Relaxed structures from a DFT study of the reaction AlCH3(g) → AlCH3* (adsorption of a growth species) on clean GaN(000-1)-2×2 with Ga adatoms

They can include metastable forms and reference structures, such as a clean host or a free molecule. Learned potentials proposed many of the starting structures, and made any amorphous part.

A slab (AlCGa51H21N51), relaxed in r2SCAN+rVV10 with the first 45 atoms held:
125
Lattice="11.0051 0 0 -5.5026 9.5307 0 0 0 27.5" pbc="T T F"
H 0.884 0.057 6
H 2.359 0.795 6
H 7.762 2.325 6
H 6.386 3.234 6
H 7.861 3.972 6
H 2.26 5.502 6
H 0.884 6.411 6
H 2.359 7.149 6
H -3.243 8.679 6
N 1.834 0 6.337
N 7.337 3.177 6.337
N 1.834 6.354 6.337
H 7.337 0 6.707
H -0.917 1.588 6.707
H 4.586 1.588 6.707
H 1.834 3.177 6.707
H -0.917 4.765 6.707
H 4.585 4.765 6.707
H -3.668 6.354 6.707
H -0.917 7.942 6.707
H 4.585 7.942 6.707
Ga 1.834 0 8.277
Ga 7.337 0 8.277
Ga -0.917 1.588 8.277
Ga 4.586 1.588 8.277
Ga 1.834 3.177 8.277
Ga 7.337 3.177 8.277
Ga -0.917 4.765 8.277
Ga 4.585 4.765 8.277
Ga -3.668 6.354 8.277
Ga 1.834 6.354 8.277
Ga -0.917 7.942 8.277
Ga 4.585 7.942 8.277
N 3.668 0 8.915
N 9.171 0 8.915
N 0.917 1.588 8.915
N 6.42 1.588 8.915
N -1.834 3.177 8.915
N 3.668 3.177 8.915
N 0.917 4.765 8.915
N 6.42 4.765 8.915
N -1.834 6.354 8.915
N 3.668 6.354 8.915
N -4.585 7.942 8.915
N 0.917 7.942 8.915
Ga -1.832 6.359 10.846
Ga 3.669 0.004 10.87
Ga 9.163 0.003 10.862
Ga 0.922 1.585 10.857
Ga 6.428 1.587 10.868
Ga 3.664 3.172 10.856
Ga 9.164 3.164 10.864
Ga 0.924 4.766 10.861
Ga 6.418 4.759 10.851
Ga 3.655 6.353 10.864
Ga 0.925 7.947 10.859
Ga -4.58 7.951 10.858
N 1.834 0.006 11.526
N -0.901 1.586 11.508
N 4.597 1.59 11.499
N 1.825 3.172 11.523
N 7.33 3.185 11.524
N -0.918 4.759 11.465
N 4.587 4.767 11.492
N 7.331 6.349 11.492
N 1.82 6.357 11.528
N -0.904 7.945 11.501
N 4.59 7.938 11.475
N 1.824 9.527 11.54
Ga 4.638 1.6 13.442
Ga -0.925 4.735 13.381
Ga 4.567 4.772 13.426
Ga 7.317 6.348 13.423
Ga 4.582 7.944 13.403
Ga -0.871 7.96 13.441
Ga 1.843 0.021 13.48
Ga 7.325 0.006 13.517
Ga -0.876 1.566 13.46
Ga 1.815 3.152 13.48
Ga 7.323 3.177 13.476
Ga 1.793 6.371 13.484
N 3.693 0.005 14.041
N 3.665 3.177 14.033
N 9.177 3.16 14.03
N -1.831 6.352 13.981
N 3.647 6.358 14.022
N 3.681 9.521 14.032
N 0.876 4.756 14.094
N -4.574 7.931 14.067
N 0.94 1.578 14.244
N 6.447 1.614 14.165
N 6.387 4.793 14.161
N 0.911 7.94 14.255
Ga -1.725 6.321 15.847
Ga 9.203 3.05 15.944
Ga 3.677 6.476 15.937
Ga 3.807 0.129 15.953
Ga 3.721 3.057 15.951
Ga 0.74 4.732 16.022
Ga 6.29 7.952 15.987
Ga 3.718 9.482 15.974
Ga 6.279 4.755 16.116
Ga 6.457 1.645 16.217
Ga 0.902 1.563 16.335
Ga 0.967 7.991 16.346
N 4.573 7.933 16.64
N 10.034 1.533 16.731
N 4.635 1.618 16.669
N 1.877 3.27 16.735
N -1.062 4.725 16.672
N 4.422 4.783 16.667
N 1.844 6.231 16.732
N -1 7.932 16.705
N -3.563 9.4 16.711
N 7.445 0.07 16.778
N 7.423 3.346 16.782
N -3.484 6.332 16.87
Ga 2.75 4.762 17.655
Ga -2.693 7.976 17.655
Al -2.633 4.693 17.792
Ga 8.576 0.856 18.462
C -2.557 4.857 19.724
H -1.968 5.726 20.04
H -2.09 3.979 20.181
H 7.452 4.958 20.164

A slab (AlCGa51H21N51), relaxed in r2SCAN+rVV10 with the first 45 atoms held:
125
Lattice="11.0051 0 0 -5.5026 9.5307 0 0 0 27.5" pbc="T T F"
H 0.884 0.057 6
H 2.359 0.795 6
H 7.762 2.325 6
H 6.386 3.234 6
H 7.861 3.972 6
H 2.26 5.502 6
H 0.884 6.411 6
H 2.359 7.149 6
H -3.243 8.679 6
N 1.834 0 6.337
N 7.337 3.177 6.337
N 1.834 6.354 6.337
H 7.337 0 6.707
H -0.917 1.588 6.707
H 4.586 1.588 6.707
H 1.834 3.177 6.707
H -0.917 4.765 6.707
H 4.585 4.765 6.707
H -3.668 6.354 6.707
H -0.917 7.942 6.707
H 4.585 7.942 6.707
Ga 1.834 0 8.277
Ga 7.337 0 8.277
Ga -0.917 1.588 8.277
Ga 4.586 1.588 8.277
Ga 1.834 3.177 8.277
Ga 7.337 3.177 8.277
Ga -0.917 4.765 8.277
Ga 4.585 4.765 8.277
Ga -3.668 6.354 8.277
Ga 1.834 6.354 8.277
Ga -0.917 7.942 8.277
Ga 4.585 7.942 8.277
N 3.668 0 8.915
N 9.171 0 8.915
N 0.917 1.588 8.915
N 6.42 1.588 8.915
N -1.834 3.177 8.915
N 3.668 3.177 8.915
N 0.917 4.765 8.915
N 6.42 4.765 8.915
N -1.834 6.354 8.915
N 3.668 6.354 8.915
N -4.585 7.942 8.915
N 0.917 7.942 8.915
Ga 9.164 -0.001 10.846
Ga -1.835 6.359 10.849
Ga 0.924 1.586 10.851
Ga 6.416 1.591 10.87
Ga 3.668 3.184 10.855
Ga 9.163 3.175 10.858
Ga 0.931 4.769 10.864
Ga 6.412 4.765 10.859
Ga 3.667 6.345 10.874
Ga -4.578 7.935 10.864
Ga 0.918 7.943 10.857
Ga -1.831 9.528 10.869
N 1.833 0 11.497
N -0.91 1.587 11.492
N 4.578 1.595 11.499
N 1.83 3.167 11.518
N 7.329 3.186 11.507
N -0.912 4.765 11.466
N 4.593 4.759 11.539
N 7.34 6.339 11.523
N 1.829 6.368 11.514
N -0.908 7.938 11.524
N 4.587 7.946 11.475
N 1.829 9.527 11.52
Ga -0.902 1.574 13.423
Ga 4.549 1.627 13.442
Ga 7.299 3.208 13.446
Ga -0.887 4.773 13.381
Ga 4.585 7.938 13.403
Ga -3.664 9.511 13.431
Ga 1.841 3.164 13.471
Ga 4.586 4.751 13.517
Ga 7.342 6.308 13.479
Ga 1.833 6.4 13.465
Ga -0.885 7.937 13.48
Ga 1.812 9.528 13.475
N 6.403 1.606 14.041
N -1.833 3.181 13.982
N 0.929 4.778 14.03
N 3.671 6.369 14.033
N 6.426 7.92 14.022
N -1.832 9.527 14.035
N 9.174 0.015 14.065
N -1.806 6.322 14.092
N 0.909 1.547 14.161
N 3.632 3.187 14.164
N 0.915 7.968 14.244
N 6.425 4.762 14.255
Ga -1.86 3.288 15.849
Ga 1.011 4.855 15.944
Ga 6.31 7.887 15.938
Ga 3.746 0.105 15.953
Ga 6.239 1.643 15.953
Ga -1.717 6.217 16.02
Ga 3.687 6.42 15.974
Ga 3.724 9.412 15.985
Ga 0.996 1.471 16.117
Ga 3.6 3.181 16.217
Ga 6.352 4.784 16.346
Ga 0.947 7.942 16.335
N 4.599 7.936 16.641
N 7.398 0.156 16.711
N 4.535 1.617 16.669
N 7.387 3.11 16.705
N -0.809 4.66 16.672
N 1.909 6.334 16.731
N -3.567 6.423 16.732
N -1.019 7.932 16.735
N -3.602 9.379 16.667
N 1.645 3.167 16.782
N 4.471 4.824 16.777
N -0.99 1.759 16.871
Ga 8.196 1.621 17.655
Ga -2.747 7.942 17.655
Al 0.004 3.316 17.793
Ga 3.221 5.417 18.462
C -0.181 3.307 19.725
H -1.227 3.413 20.036
H 0.202 2.383 20.168
H 0.368 4.135 20.181

A slab (AlCGa51H21N51), relaxed in r2SCAN+rVV10 with the first 45 atoms held:
125
Lattice="11.0051 0 0 -5.5026 9.5307 0 0 0 27.5" pbc="T T F"
H 0.884 0.057 6
H 2.359 0.795 6
H 7.762 2.325 6
H 6.386 3.234 6
H 7.861 3.972 6
H 2.26 5.502 6
H 0.884 6.411 6
H 2.359 7.149 6
H -3.243 8.679 6
N 1.834 0 6.337
N 7.337 3.177 6.337
N 1.834 6.354 6.337
H 7.337 0 6.707
H -0.917 1.588 6.707
H 4.586 1.588 6.707
H 1.834 3.177 6.707
H -0.917 4.765 6.707
H 4.585 4.765 6.707
H -3.668 6.354 6.707
H -0.917 7.942 6.707
H 4.585 7.942 6.707
Ga 1.834 0 8.277
Ga 7.337 0 8.277
Ga -0.917 1.588 8.277
Ga 4.586 1.588 8.277
Ga 1.834 3.177 8.277
Ga 7.337 3.177 8.277
Ga -0.917 4.765 8.277
Ga 4.585 4.765 8.277
Ga -3.668 6.354 8.277
Ga 1.834 6.354 8.277
Ga -0.917 7.942 8.277
Ga 4.585 7.942 8.277
N 3.668 0 8.915
N 9.171 0 8.915
N 0.917 1.588 8.915
N 6.42 1.588 8.915
N -1.834 3.177 8.915
N 3.668 3.177 8.915
N 0.917 4.765 8.915
N 6.42 4.765 8.915
N -1.834 6.354 8.915
N 3.668 6.354 8.915
N -4.585 7.942 8.915
N 0.917 7.942 8.915
Ga 0.916 1.584 10.857
Ga 6.425 1.586 10.859
Ga 3.66 3.186 10.852
Ga 9.172 3.17 10.858
Ga 0.925 4.773 10.875
Ga 6.419 4.767 10.852
Ga 3.66 6.349 10.868
Ga -1.829 6.363 10.851
Ga 0.921 7.931 10.859
Ga -4.586 7.95 10.869
Ga -1.841 9.526 10.861
Ga 3.671 9.526 10.858
N 1.834 0.009 11.529
N -0.912 1.586 11.52
N 4.583 1.59 11.465
N 1.823 3.165 11.508
N 7.335 3.183 11.498
N -0.921 4.762 11.475
N 4.596 4.767 11.518
N 1.836 6.363 11.545
N 7.336 6.352 11.492
N 4.583 7.93 11.499
N -0.906 7.953 11.522
N 1.829 9.519 11.501
Ga 4.563 1.61 13.381
Ga 7.342 3.197 13.428
Ga -0.913 4.767 13.403
Ga -3.653 6.366 13.426
Ga 4.57 7.89 13.443
Ga 1.826 9.482 13.441
Ga 1.822 0.029 13.485
Ga -0.903 1.57 13.475
Ga 1.795 3.152 13.46
Ga 4.593 4.778 13.471
Ga 1.846 6.361 13.523
Ga -0.88 7.969 13.478
N 6.416 1.586 13.982
N 3.651 3.181 14.029
N 0.902 4.759 14.033
N -1.819 6.37 14.021
N -4.583 7.944 14.035
N 3.661 9.507 14.039
N 3.682 0.04 14.093
N 9.157 3.171 14.067
N 0.896 1.574 14.243
N 6.46 4.78 14.161
N 3.679 6.317 14.165
N 0.917 7.949 14.254
Ga 6.336 1.509 15.849
Ga 3.543 3.214 15.943
Ga -1.732 6.286 15.936
Ga 3.729 0.169 16.02
Ga -1.758 3.284 15.987
Ga 0.851 4.747 15.975
Ga 6.289 7.955 15.953
Ga 3.71 9.347 15.952
Ga 6.481 4.892 16.117
Ga 3.697 6.292 16.221
Ga 0.903 1.614 16.335
Ga 0.935 7.873 16.347
N -0.918 4.78 16.641
N 7.37 0.076 16.705
N 9.923 1.563 16.711
N 4.622 1.734 16.67
N 1.813 3.25 16.731
N -3.57 6.486 16.667
N 4.585 7.885 16.669
N -1.028 7.995 16.731
N -3.609 9.446 16.734
N 4.689 4.606 16.782
N 1.84 6.225 16.777
N 7.224 3.028 16.871
Ga 8.254 1.521 17.656
Ga -2.753 7.945 17.654
Al 5.378 3.109 17.793
Ga 1.944 4.84 18.466
C 5.469 2.941 19.724
H 5.915 1.987 20.03
H 4.471 2.976 20.17
H 6.056 3.741 20.183
